Relaxed structures: In0.9375Ga0.0625As/In0.625Al0.375As0.875P0.125 on GaSb(001)

Each layer is strained to the substrate's lattice, and an alloy is one quasirandom cell.

Bulk In0.625Al0.375As0.875P0.125, strained in its (001) plane (6 Al, 14 As, 10 In and 2 P atoms), relaxed in r2SCAN+rVV10:
32
Lattice="8.6394 0 0 0 8.6394 0 0 0 11.3188" pbc="T T T"
In 0.041 8.6 0.725
In 4.282 8.599 0.748
In 0.041 4.355 0.751
In 4.283 4.356 0.772
As 6.476 4.43 2.217
As 6.476 8.529 2.21
As 2.167 0.001 2.331
As 2.168 4.32 2.337
Al 2.191 2.166 3.62
In 6.435 2.164 3.606
Al 2.19 6.475 3.607
Al 6.446 6.475 3.592
As 8.636 6.467 4.799
As 0.103 2.175 4.919
As 4.318 6.468 4.973
As 4.203 2.175 5.09
In 0.038 8.603 6.322
Al 4.286 8.608 6.322
In 0.032 4.361 6.379
Al 4.29 4.358 6.388
As 6.379 0.002 7.643
P 6.374 4.322 7.63
P 2.269 4.431 7.741
As 2.266 8.528 7.761
In 2.197 2.209 9.109
In 6.443 2.209 9.101
Al 2.199 6.423 9.098
In 6.445 6.434 9.1
As 0.112 6.46 10.46
As 4.208 6.462 10.526
As 4.322 2.171 10.646
As 8.638 2.173 10.578

A superlattice of the two layers (9 Al, 46 As, 1 Ga, 38 In and 2 P atoms), relaxed in r2SCAN:
96
Lattice="8.6394 0 0 0 8.6394 0 0 0 35.007" pbc="T T T"
In 0.016 4.336 0.745
In 4.304 4.34 0.735
In 4.303 8.618 0.743
In 0.017 8.622 0.752
As 6.477 0.004 2.234
As 6.477 4.316 2.229
As 2.162 4.324 2.277
As 2.162 8.635 2.283
In 6.479 6.478 3.74
In 2.16 2.161 3.794
In 6.478 2.161 3.754
In 2.159 6.478 3.779
As 4.342 2.16 5.296
As 8.616 2.16 5.296
As 4.33 6.479 5.26
As 8.627 6.479 5.261
In 4.347 4.34 6.789
In 8.611 4.34 6.791
In 4.347 8.619 6.789
In 8.611 8.619 6.791
As 2.16 0 8.254
As 2.16 4.32 8.255
As 6.478 4.42 8.352
As 6.478 8.539 8.351
In 2.161 2.16 9.755
In 6.478 2.16 9.756
In 2.16 6.48 9.754
Ga 6.478 6.48 9.758
As 8.636 2.161 11.249
As 4.42 6.479 11.169
As 8.537 6.479 11.163
As 4.322 2.161 11.255
In 4.345 4.341 12.727
In 8.613 4.341 12.719
In 4.345 8.619 12.725
In 8.613 8.619 12.717
As 2.155 4.33 14.203
As 2.155 8.63 14.2
As 6.484 0.002 14.264
As 6.484 4.319 14.268
In 2.154 2.159 15.721
In 2.152 6.482 15.715
In 6.486 2.159 15.777
In 6.487 6.482 15.768
As 4.296 6.484 17.227
As 0.016 2.158 17.284
As 4.304 2.157 17.253
As 0.024 6.483 17.261
In 4.292 4.335 18.74
In 0.031 4.334 18.785
In 0.031 8.627 18.795
In 4.291 8.626 18.753
As 6.459 4.412 20.232
As 2.184 0.007 20.348
As 2.185 4.317 20.327
As 6.459 8.55 20.252
Al 2.2 2.172 21.63
In 6.426 2.17 21.644
Al 2.198 6.472 21.606
Al 6.436 6.472 21.594
As 8.637 6.466 22.79
As 0.11 2.178 22.925
As 4.317 6.466 22.979
As 4.196 2.178 23.112
In 0.042 8.6 24.321
Al 4.284 8.606 24.322
In 0.034 4.365 24.376
Al 4.289 4.36 24.395
As 6.379 0.002 25.638
P 6.373 4.323 25.626
P 2.27 4.432 25.74
As 2.269 8.527 25.76
In 2.202 2.209 27.105
In 6.437 2.21 27.095
Al 2.203 6.421 27.088
In 6.438 6.434 27.092
As 0.113 6.456 28.43
As 4.204 6.458 28.525
As 8.638 2.175 28.557
As 4.321 2.173 28.654
In 0.044 4.36 30.04
In 0.045 8.593 30
In 4.28 4.36 30.104
In 4.279 8.592 30.065
As 6.497 4.44 31.522
As 6.497 8.515 31.491
As 2.144 8.634 31.625
As 2.144 4.323 31.654
Al 2.148 2.154 32.912
In 6.484 2.151 32.867
Al 2.148 6.484 32.918
Al 6.492 6.484 32.899
As 4.321 6.483 34.181
As 8.638 6.484 34.203
As 0.092 2.154 34.272
As 4.223 2.155 34.256
